Crystal record: DySnO (P4/nmm)

This crystal was derived from GdSnO (P4/nmm; itself a constructed crystal) by replacing Gd by Lu, then replacing Lu by Dy.

Method
We optimised the atoms and lattice with plane-wave PBEsol in our DFT code, keeping the symmetry. For comparison we relaxed it with the hybrid HSE06 (our DFT code).

Computing times, on virtual CPUs of a shared AMD EPYC server
Method | k-points | One run
PBEsol (our DFT code) | 10×10×5 | 1.7 min on 1 CPU
r2SCAN (our DFT code) | 10×10×5 | 87 s on 2 CPUs
HSE06 (our DFT code) | 8×8×4 | 2.5 min on 16 CPUs
HSE12s (our DFT code) | 8×8×4 | 2.7 min on 16 CPUs
One run is the wall time to compute the 6-atom cell from scratch, at fixed geometry with those k-points, plus any analysis of its bands, orbitals and charges, which differs between methods.

PBEsol: Without U the 4f levels lie too near the Fermi level. HSE06: An open 4f shell can settle in one of several states, which need not be the lowest. HSE06 tends to make a metal's bands too wide and its moments too large, so a GGA is often nearer to measurement. The density of states is a broadened average over interpolated bands, and can be 20% or more from the value at the Fermi level itself. Bulk DySnO was computed with parallel spins. At its relaxed geometry under PBEsol, the lower of two antiparallel starts ends about 40 meV per magnetic atom lower, so the moment, gap and stability given are not the ground state's.

Structure
The crystal is tetragonal (P4/nmm). Its primitive cell in POSCAR format:
DySnO
1.0
3.9336 0 0
0 3.9336 0
0 0 7.6919
O Sn Dy
2 2 2
Direct
0 0 0
0.5 0.5 0
0.5 0 0.5805
0 0.5 0.4195
0.5 0 0.1353
0 0.5 0.8647

Stability
At 0 K, the machine-learned potential MACE-MPA-0 finds it unstable, with imaginary vibration in a supercell of 24 atoms (down to 28i cm⁻¹).

Properties
Property | Method and value
Formation energy (eV/atom) | PBEsol gives −2.204
Spin moment per atom (μB) | PBEsol gives 1.62, HSE06 gives 1.68
Volume per atom (Å³) | PBEsol gives 19.84, HSE06 gives 20.36
Density of states at E_F (states/eV per atom) | PBEsol gives 2.47, HSE06 gives 0.17

It has no band gap in PBEsol, and the states at the Fermi level are mainly Dy f. It has none in HSE06 or HSE12s either. All-electron WC in the program FLEUR disagrees on the density of states at E_F, giving 4.72 states/eV per atom.